Relaxed structures: P42/mnm Ti2N(110) on Fd-3m LiGa(110)

5 cells of Ti2N(110) on 4 of LiGa(110), with [1-11] along [1-1-2]; the film is strained by +4.3% and −3.1% in the plane and +0.1% along its normal. The learned potential PET-MAD placed the film on the substrate, for up to three pairs of terminations. DFT then relaxed up to 6 Å on each side of the interface, with the rest of the substrate held and the rest of the film rigid, and the same atoms of each slab alone.

The strained slab of P42/mnm Ti2N(110) alone (40 N and 80 Ti atoms), relaxed in r2SCAN+rVV10:
120
Lattice="4.341 6.1391 0 -13.023 6.1391 0 0 0 25.6" pbc="T T F"
N -2.091 2.209 6.543
N -3.828 4.665 6.543
N 3.986 5.893 6.543
N -5.564 7.121 6.543
N -7.301 9.576 6.543
Ti -0.005 1.751 6.774
Ti -4.181 2.667 6.771
N 1.814 2.822 6.758
N -7.736 4.05 6.758
Ti -1.741 4.207 6.773
Ti -5.917 5.122 6.771
N 0.078 5.278 6.758
Ti -11.291 5.434 6.774
Ti 1.897 6.35 6.77
N -9.473 6.505 6.757
Ti -3.478 6.662 6.773
Ti -7.653 7.578 6.771
N -1.659 7.733 6.757
Ti -5.214 9.118 6.774
Ti -9.39 10.034 6.77
Ti 0.948 4.051 8.028
Ti -8.602 5.279 8.028
Ti -0.788 6.507 8.028
Ti -10.338 7.735 8.028
Ti -2.525 8.963 8.028
Ti -2.096 2.207 8.719
Ti -3.833 4.662 8.719
Ti 3.981 5.89 8.719
Ti -5.569 7.118 8.719
Ti -7.306 9.574 8.719
N -1.227 0.98 10.141
Ti 0.576 2.058 10.142
Ti -4.766 2.357 10.145
N -2.963 3.436 10.141
N 0.944 4.049 10.132
Ti -1.16 4.514 10.142
Ti -6.502 4.813 10.145
N -8.606 5.277 10.132
Ti -10.71 5.742 10.142
N -4.699 5.891 10.141
Ti 1.312 6.04 10.145
N -0.792 6.505 10.132
Ti -2.896 6.97 10.142
Ti -8.239 7.268 10.145
N -10.342 7.733 10.132
N -6.436 8.347 10.141
N -2.529 8.96 10.132
Ti -4.633 9.425 10.142
Ti -9.975 9.724 10.145
N -8.172 10.803 10.141
Ti -2.094 2.208 11.551
Ti -3.831 4.664 11.551
Ti 3.983 5.892 11.551
Ti -5.567 7.12 11.551
Ti -7.304 9.575 11.551
Ti 0.943 4.048 12.205
Ti -8.607 5.276 12.205
Ti -0.793 6.504 12.205
Ti -10.343 7.732 12.205
Ti -2.53 8.96 12.205
Ti 0 1.746 13.625
N -2.095 2.207 13.623
Ti -4.192 2.669 13.623
N 1.811 2.822 13.622
N -7.739 4.05 13.622
Ti -1.736 4.202 13.625
N -3.832 4.663 13.623
Ti -5.929 5.125 13.623
N 0.075 5.277 13.622
Ti -11.286 5.43 13.625
N 3.982 5.89 13.623
Ti 1.885 6.353 13.623
N -9.476 6.505 13.622
Ti -3.472 6.657 13.625
N -5.568 7.118 13.623
Ti -7.665 7.58 13.623
N -1.662 7.733 13.622
Ti -5.209 9.113 13.625
N -7.304 9.574 13.623
Ti -9.402 10.036 13.623
Ti 0.944 4.05 15.006
Ti -8.606 5.278 15.006
Ti -0.793 6.506 15.006
Ti -10.343 7.734 15.006
Ti -2.529 8.961 15.006
Ti -2.097 2.207 15.695
Ti -3.833 4.662 15.695
Ti 3.981 5.89 15.695
Ti -5.569 7.118 15.695
Ti -7.306 9.573 15.695
N 0.942 4.046 17.028
N -8.608 5.274 17.028
N -0.795 6.502 17.028
N -10.345 7.73 17.028
N -2.531 8.957 17.028
Ti 0.585 2.049 17.055
Ti -4.777 2.359 17.053
Ti -1.152 4.505 17.055
Ti -6.513 4.814 17.053
Ti -10.702 5.733 17.055
Ti 1.3 6.042 17.053
Ti -2.888 6.96 17.055
Ti -8.25 7.27 17.053
Ti -4.625 9.416 17.055
Ti -9.986 9.726 17.053
N -1.229 0.978 17.178
N -2.965 3.433 17.178
N -4.702 5.889 17.178
N -6.438 8.345 17.178
N -8.174 10.8 17.178
Ti -2.1 2.204 18.489
Ti -3.837 4.659 18.489
Ti 3.977 5.887 18.489
Ti -5.573 7.115 18.489
Ti -7.309 9.57 18.489
Ti 0.94 4.041 19.01
Ti -8.61 5.269 19.01
Ti -0.796 6.497 19.01
Ti -10.347 7.724 19.01
Ti -2.533 8.952 19.01
